Relaxed structures from a DFT study of vanadium (V, which isn't a vacancy) on Ga's site in InGaZnO4 (P2/m)

They can include metastable forms and reference structures, such as a clean host or a free molecule. Learned potentials proposed many of the starting structures, and made any amorphous part.

A periodic cell (Ga23In24O96VZn24, charge +2), relaxed in HSE06:
168
Lattice="-6.6269 -7.6318 8.5523 -6.6422 7.5823 -8.6074 -3.3892 -9.5682 -8.6349" pbc="T T T"
O -9.948 -1.793 -14.849
O -13.332 -5.802 -12.851
O -6.713 -5.778 -12.806
O -8.387 -2.913 -12.799
O -10.005 -5.792 -12.677
O -11.628 -2.919 -12.688
O -8.309 2.797 -12.659
In -11.684 -4.862 -11.69
In -8.354 -4.849 -11.678
In -6.689 -1.961 -11.665
In -10.016 -2.035 -11.577
In -8.285 0.926 -11.581
O -11.73 -6.782 -10.689
O -6.714 -3.885 -10.675
O -8.382 -1.014 -10.688
O -8.341 -6.75 -10.552
O -10.012 -3.925 -10.548
Zn -5.017 -6.739 -8.775
Zn -11.686 -6.743 -8.709
Zn -6.683 -3.877 -8.686
Zn -8.333 -1.016 -8.67
Ga -13.382 -9.598 -8.635
Ga -6.704 -9.584 -8.625
Ga -8.358 -6.736 -8.615
Ga -10.017 -3.896 -8.595
Ga -11.67 -1.038 -8.608
Ga -5.034 -1.009 -8.597
Ga -6.666 1.856 -8.575
Ga -8.311 4.715 -8.596
O -10.054 -2.01 -8.467
O -13.468 -7.695 -8.351
O -6.716 -7.693 -8.36
O -8.397 -4.859 -8.406
O -6.709 3.74 -8.389
O -9.968 -7.649 -8.313
O -11.625 -4.812 -8.313
O -6.628 -1.943 -8.308
O -8.271 0.928 -8.329
O -4.979 -4.842 -8.224
O -13.363 -9.624 -6.468
O -8.387 -6.744 -6.453
O -10.04 -3.883 -6.471
O -11.68 -1.05 -6.492
O -9.952 -9.552 -6.381
O -6.742 -9.608 -6.447
O -11.603 -6.695 -6.36
O -3.395 -3.853 -6.428
O -13.252 -3.848 -6.369
O -8.265 -0.966 -6.361
O -5.055 -1.018 -6.445
O -6.701 1.835 -6.445
O -9.9 1.885 -6.357
O -8.334 4.695 -6.436
O -6.613 -3.814 -6.329
O -4.929 4.768 -6.297
Ga -14.932 -10.57 -6.172
Ga -8.349 -10.529 -6.178
Ga -9.987 -7.671 -6.164
O -15.182 -6.857 -6.226
O -4.826 -6.737 -6.247
Ga -11.635 -4.81 -6.158
Zn -11.65 -10.551 -6.093
Zn -5.08 -10.55 -6.054
Zn -13.264 -7.715 -6.083
Zn -6.727 -7.695 -6.061
Zn -8.336 -4.803 -6.067
Ga -4.997 -4.74 -6.124
Zn -9.974 -1.953 -6.056
Ga -6.654 -1.929 -6.129
Ga -8.294 0.911 -6.138
V -3.358 -7.647 -5.984
Zn -3.347 -1.906 -6.044
Zn -4.994 0.918 -6.043
Zn -6.639 3.763 -6.029
O -10.003 -13.367 -4.158
O -8.355 -10.516 -4.228
O -10 -7.68 -4.223
O -3.409 -7.677 -4.23
O -11.644 -4.809 -4.219
O -5.011 -4.829 -4.202
O -13.292 -1.966 -4.234
O -6.663 -1.935 -4.19
O -8.298 0.899 -4.196
O -11.639 -10.522 -4.106
O -13.31 -7.659 -4.109
O -6.633 -7.633 -4.091
O -8.309 -4.787 -4.086
O -9.945 -1.929 -4.077
O -3.323 -1.921 -4.059
O -11.59 0.902 -4.129
O -4.972 0.929 -4.055
In -8.354 -12.423 -3.174
In -11.67 -12.447 -3.144
In -10.002 -9.582 -3.082
In -6.687 -9.571 -3.095
In -11.636 -6.719 -3.106
In -8.344 -6.707 -3.1
In -13.284 -3.853 -3.098
In -9.98 -3.848 -3.076
In -6.675 -3.833 -3.084
In -3.342 -3.833 -3.061
In -11.625 -0.998 -3.111
In -4.993 -0.982 -3.054
In -1.678 -0.968 -3.074
In -9.946 1.851 -3.139
In -3.325 1.878 -3.075
In -5.066 -6.679 -2.981
In -8.313 -0.987 -3.048
In -6.638 1.864 -3.04
O -11.676 -14.378 -2.164
O -8.366 -14.345 -2.08
O -6.725 -11.501 -2.102
O -8.35 -8.626 -2.104
O -10.005 -5.769 -2.095
O -3.37 -5.772 -2.08
O -11.653 -2.892 -2.083
O -5.018 -2.913 -2.074
O -6.665 -0.049 -2.051
O -9.995 -11.523 -1.97
O -11.658 -8.626 -1.993
O -5.017 -8.605 -1.965
O -13.271 -5.753 -1.977
O -8.315 -2.888 -1.951
O -6.695 -5.73 -1.947
O -1.673 -2.859 -1.932
O -9.992 -0.012 -1.933
O -3.305 -0.012 -1.923
Ga -8.385 -14.355 -0.228
Zn -6.686 -11.488 -0.115
Zn -8.335 -8.623 -0.114
Zn -9.987 -5.755 -0.11
Zn -3.337 -5.734 -0.068
Zn -11.634 -2.889 -0.099
Zn -4.988 -2.876 -0.088
Zn -6.641 -0.024 -0.067
Ga -10.012 -11.516 -0.035
Ga -6.685 -5.747 -0.001
Ga -8.332 -2.888 -0.011
O -10.052 -9.633 0.142
O -8.405 -12.542 0.244
O -11.691 -6.761 0.158
O -5.065 -6.728 0.157
O -6.712 -3.86 0.197
O -8.381 -0.999 0.187
O -9.93 -15.248 0.305
O -6.629 -9.55 0.271
O -8.281 -6.682 0.285
O -9.932 -3.812 0.286
O -3.273 -3.79 0.304
O -1.682 -0.969 0.264
O -4.915 -0.935 0.31
O -11.618 -0.931 0.365
O -6.692 -5.773 2.133
O -8.35 -2.905 2.137
O -8.256 -8.58 2.225
O -9.912 -5.717 2.235
O -4.907 -2.837 2.264
Ga -6.644 -9.543 2.43
Ga -8.301 -6.695 2.406
Ga -9.94 -3.842 2.434
Ga -3.297 -3.813 2.446
Zn -8.321 -12.352 2.525
Zn -4.979 -6.69 2.495
Zn -6.635 -3.824 2.488
O -8.313 -6.706 4.352
In -6.644 -5.738 5.399
O -6.66 -7.623 6.471
Zn -6.635 -7.603 8.413

A periodic cell (Ga23In24O96VZn24, charge +1, net moment 1 μB), relaxed in HSE06:
168
Lattice="-6.6269 -7.6318 8.5523 -6.6422 7.5823 -8.6074 -3.3892 -9.5682 -8.6349" pbc="T T T"
O -9.954 -1.888 -14.893
Ga -8.338 -2.928 -14.73
O -13.333 -5.798 -12.848
O -6.709 -5.78 -12.799
O -8.361 -2.924 -12.796
O -10.048 -0.094 -12.802
O -10.006 -5.784 -12.68
O -11.654 -2.929 -12.683
O -8.312 2.812 -12.656
In -11.681 -4.848 -11.684
In -8.358 -4.835 -11.677
In -10.014 -1.989 -11.657
In -6.69 -1.965 -11.657
In -8.332 0.896 -11.65
O -11.727 -6.774 -10.695
O -6.711 -3.888 -10.669
O -8.37 -1.023 -10.677
O -8.353 -6.739 -10.557
O -10.012 -3.891 -10.56
Zn -11.681 -6.74 -8.712
Zn -5.029 -6.725 -8.725
Zn -6.688 -3.871 -8.681
Zn -8.336 -1.014 -8.682
Ga -13.373 -9.605 -8.644
Ga -6.713 -9.585 -8.622
Ga -8.365 -6.736 -8.616
Ga -10.018 -3.886 -8.614
Ga -5.032 -1.009 -8.592
Ga -6.676 1.851 -8.591
Ga -8.317 4.714 -8.59
O -13.452 -7.7 -8.377
O -6.735 -7.699 -8.399
O -8.405 -4.856 -8.413
O -10.055 -2.005 -8.431
O -6.712 3.734 -8.397
O -9.971 -7.653 -8.32
O -11.621 -4.808 -8.32
O -4.98 -4.811 -8.269
O -6.63 -1.935 -8.299
O -8.277 0.926 -8.301
O -13.374 -9.628 -6.485
O -6.736 -9.6 -6.461
O -8.383 -6.749 -6.461
O -10.039 -3.891 -6.462
O -11.685 -1.049 -6.475
O -9.955 -9.551 -6.374
O -11.599 -6.696 -6.367
O -3.404 -3.866 -6.435
O -13.25 -3.846 -6.368
O -5.053 -1.016 -6.439
O -6.697 1.84 -6.441
O -8.335 4.703 -6.443
O -4.91 -6.698 -6.292
O -6.613 -3.821 -6.336
O -8.262 -0.969 -6.346
O -9.902 1.89 -6.341
O -4.928 4.768 -6.304
Ga -8.341 -10.52 -6.176
Ga -9.983 -7.671 -6.159
O -15.104 -6.817 -6.228
Ga -11.634 -4.812 -6.155
Zn -11.662 -10.548 -6.09
Zn -5.047 -10.524 -6.055
Zn -13.264 -7.718 -6.081
Zn -6.691 -7.674 -6.059
V -3.307 -7.621 -6.112
Zn -8.334 -4.809 -6.067
Ga -5.005 -4.779 -6.126
Zn -9.976 -1.956 -6.065
Ga -6.652 -1.937 -6.131
Ga -8.292 0.912 -6.147
Zn -3.35 -1.922 -6.04
Zn -4.995 0.921 -6.041
Zn -6.641 3.77 -6.032
O -8.352 -10.514 -4.229
O -10.002 -7.676 -4.219
O -11.649 -4.817 -4.216
O -5.011 -4.803 -4.193
O -13.296 -1.966 -4.221
O -6.661 -1.941 -4.19
O -8.294 0.902 -4.2
O -10.006 -13.371 -4.147
O -11.639 -10.528 -4.105
O -13.294 -7.674 -4.107
O -6.658 -7.647 -4.082
O -8.307 -4.792 -4.083
O -9.949 -1.933 -4.078
O -3.32 -1.92 -4.055
O -11.595 0.9 -4.121
O -4.968 0.935 -4.054
In -8.353 -12.42 -3.174
In -11.668 -12.45 -3.123
In -10.002 -9.58 -3.089
In -6.686 -9.569 -3.08
In -11.646 -6.724 -3.094
In -8.337 -6.711 -3.089
In -5.029 -6.699 -3.054
In -13.293 -3.866 -3.09
In -9.98 -3.854 -3.083
In -6.666 -3.843 -3.076
In -3.346 -3.833 -3.052
In -11.627 -1.001 -3.097
In -8.31 -0.991 -3.061
In -4.994 -0.981 -3.059
In -1.677 -0.968 -3.053
In -9.944 1.853 -3.145
In -3.324 1.883 -3.054
In -6.638 1.87 -3.049
O -11.671 -14.38 -2.137
O -8.363 -14.345 -2.077
O -6.731 -11.503 -2.092
O -8.36 -8.631 -2.092
O -10.007 -5.773 -2.092
O -3.371 -5.759 -2.069
O -11.653 -2.907 -2.088
O -5.021 -2.901 -2.065
O -6.667 -0.046 -2.059
O -9.986 -11.512 -1.976
O -11.651 -8.633 -1.984
O -5.023 -8.609 -1.955
O -13.298 -5.773 -1.985
O -6.67 -5.746 -1.955
O -8.314 -2.892 -1.954
O -1.677 -2.862 -1.926
O -9.976 -0.014 -1.946
O -3.317 -0.015 -1.926
Ga -8.363 -14.345 -0.225
Zn -6.685 -11.481 -0.109
Zn -8.334 -8.622 -0.106
Zn -9.984 -5.758 -0.106
Zn -3.34 -5.736 -0.079
Zn -11.63 -2.901 -0.102
Zn -4.99 -2.877 -0.082
Zn -6.641 -0.025 -0.073
Ga -10.011 -11.508 -0.038
Ga -5.028 -8.619 -0.01
Ga -6.677 -5.753 -0.016
Ga -8.329 -2.893 -0.013
O -8.402 -12.53 0.226
O -10.049 -9.627 0.154
O -11.695 -6.759 0.156
O -5.062 -6.729 0.186
O -6.712 -3.868 0.195
O -8.371 -1.005 0.183
O -1.699 -0.976 0.232
O -9.91 -15.239 0.323
O -6.629 -9.546 0.28
O -8.275 -6.681 0.285
O -9.927 -3.819 0.284
O -3.278 -3.794 0.312
O -11.59 -0.952 0.315
O -4.924 -0.938 0.314
O -6.696 -5.769 2.144
O -8.35 -2.905 2.137
O -8.258 -8.578 2.233
O -9.909 -5.716 2.236
O -4.91 -2.833 2.27
Ga -6.644 -9.541 2.443
Ga -8.299 -6.693 2.419
Ga -9.941 -3.838 2.443
Ga -3.296 -3.807 2.448
Zn -8.323 -12.357 2.528
Zn -4.981 -6.689 2.498
Zn -6.636 -3.824 2.498
O -8.314 -6.705 4.367
In -6.646 -5.741 5.42
O -6.657 -7.623 6.496
Zn -6.629 -7.622 8.461

A periodic cell (Ga23In24O96VZn24, net moment 2 μB), relaxed in HSE06:
168
Lattice="-6.6269 -7.6318 8.5523 -6.6422 7.5823 -8.6074 -3.3892 -9.5682 -8.6349" pbc="T T T"
O -9.952 -1.986 -14.961
Ga -8.339 -2.939 -14.738
O -13.343 -5.801 -12.826
O -6.705 -5.779 -12.794
O -8.356 -2.926 -12.795
O -10.009 -0.07 -12.766
O -10.001 -5.775 -12.689
O -11.648 -2.92 -12.688
O -8.313 2.808 -12.664
In -11.676 -4.839 -11.695
In -8.358 -4.827 -11.68
In -10.007 -1.972 -11.669
In -6.69 -1.961 -11.669
In -8.342 0.892 -11.657
O -11.703 -6.757 -10.7
O -6.716 -3.879 -10.672
O -8.358 -1.029 -10.664
O -8.362 -6.73 -10.564
O -10.01 -3.878 -10.561
Ga -13.354 -9.618 -8.652
Zn -11.675 -6.742 -8.714
Zn -5.042 -6.71 -8.678
Zn -6.692 -3.857 -8.688
Zn -8.338 -1.008 -8.68
Ga -6.72 -9.59 -8.621
Ga -8.371 -6.735 -8.621
Ga -10.02 -3.882 -8.619
Ga -5.031 -1.001 -8.595
Ga -6.679 1.851 -8.593
O -13.39 -7.737 -8.446
O -6.761 -7.709 -8.42
O -8.407 -4.853 -8.417
O -10.056 -2 -8.416
O -6.715 3.733 -8.391
O -9.969 -7.659 -8.322
O -11.619 -4.805 -8.32
O -4.984 -4.767 -8.301
O -6.629 -1.922 -8.292
O -8.279 0.93 -8.293
O -13.377 -9.63 -6.485
O -6.737 -9.599 -6.457
O -15.013 -6.765 -6.504
O -8.395 -6.745 -6.46
O -10.04 -3.892 -6.46
O -11.686 -1.038 -6.459
O -9.951 -9.552 -6.363
O -11.6 -6.698 -6.363
O -4.996 -6.646 -6.353
O -3.407 -3.867 -6.43
O -13.248 -3.842 -6.36
O -5.051 -1.012 -6.431
O -6.698 1.838 -6.433
O -8.346 4.689 -6.431
O -6.623 -3.809 -6.335
O -8.264 -0.962 -6.335
O -9.911 1.89 -6.335
O -4.917 4.754 -6.307
Ga -8.338 -10.523 -6.162
Ga -9.99 -7.671 -6.161
V -3.358 -7.648 -6.151
Ga -11.638 -4.816 -6.16
Zn -11.668 -10.546 -6.097
Zn -5.036 -10.53 -6.067
Zn -13.309 -7.694 -6.097
Zn -6.693 -7.661 -6.067
Zn -8.334 -4.809 -6.068
Ga -5.015 -4.774 -6.13
Zn -9.98 -1.956 -6.067
Ga -6.651 -1.929 -6.132
Ga -8.298 0.919 -6.133
Zn -3.345 -1.93 -6.04
Zn -4.991 0.923 -6.039
Zn -6.639 3.774 -6.04
O -8.347 -10.527 -4.219
O -9.998 -7.675 -4.218
O -11.646 -4.823 -4.218
O -5.013 -4.793 -4.187
O -13.293 -1.966 -4.216
O -6.658 -1.939 -4.189
O -8.305 0.914 -4.19
O -9.994 -13.383 -4.109
O -11.641 -10.529 -4.111
O -13.294 -7.673 -4.112
O -6.654 -7.647 -4.081
O -8.303 -4.794 -4.082
O -9.951 -1.941 -4.082
O -3.316 -1.914 -4.054
O -11.6 0.913 -4.081
O -4.963 0.941 -4.053
In -11.667 -12.446 -3.111
In -8.35 -12.432 -3.105
In -9.999 -9.579 -3.103
In -6.681 -9.566 -3.087
In -11.649 -6.726 -3.102
In -8.33 -6.713 -3.087
In -5.013 -6.7 -3.062
In -13.297 -3.873 -3.103
In -9.978 -3.86 -3.088
In -6.661 -3.845 -3.071
In -3.344 -3.833 -3.06
In -11.625 -1.005 -3.084
In -8.308 -0.992 -3.074
In -4.991 -0.978 -3.06
In -9.955 1.862 -3.076
In -6.638 1.875 -3.059
In -1.673 -0.967 -3.042
In -3.32 1.887 -3.041
O -11.693 -14.365 -2.114
O -6.709 -11.486 -2.093
O -8.357 -8.631 -2.092
O -10.005 -5.778 -2.093
O -3.371 -5.744 -2.056
O -11.653 -2.926 -2.094
O -5.019 -2.895 -2.063
O -6.665 -0.043 -2.063
O -8.351 -14.337 -1.987
O -9.999 -11.482 -1.987
O -11.65 -8.63 -1.986
O -13.299 -5.777 -1.984
O -6.665 -5.75 -1.954
O -8.311 -2.896 -1.957
O -9.956 -0.041 -1.96
O -5.022 -8.608 -1.948
O -1.676 -2.874 -1.93
O -3.324 -0.017 -1.929
Zn -6.682 -11.468 -0.107
Zn -8.329 -8.615 -0.106
Zn -9.975 -5.764 -0.107
Zn -3.344 -5.734 -0.072
Zn -11.621 -2.914 -0.109
Zn -4.99 -2.88 -0.078
Zn -6.637 -0.027 -0.078
Ga -8.357 -14.34 -0.05
Ga -10.011 -11.485 -0.045
Ga -5.026 -8.611 -0.009
Ga -6.672 -5.755 -0.011
Ga -8.318 -2.903 -0.014
Ga -1.685 -2.878 0.013
O -8.4 -12.457 0.162
O -10.047 -9.604 0.162
O -11.694 -6.752 0.161
O -5.061 -6.728 0.191
O -6.707 -3.874 0.19
O -8.353 -1.021 0.19
O -1.723 -0.997 0.215
O -9.955 -15.264 0.263
O -6.625 -9.534 0.292
O -8.269 -6.68 0.287
O -9.914 -3.829 0.285
O -3.284 -3.797 0.317
O -11.556 -0.979 0.279
O -4.93 -0.944 0.317
O -6.692 -5.766 2.149
O -8.338 -2.914 2.148
O -8.254 -8.571 2.248
O -9.899 -5.721 2.246
O -4.915 -2.837 2.274
Ga -6.643 -9.543 2.449
Ga -9.932 -3.842 2.45
Zn -8.323 -12.408 2.51
Ga -8.288 -6.691 2.451
Zn -4.986 -6.684 2.541
Zn -6.631 -3.83 2.54
Ga -3.304 -3.811 2.474
O -8.297 -6.695 4.394
In -6.631 -5.733 5.524
O -6.656 -7.651 6.52
Zn -6.625 -7.64 8.509
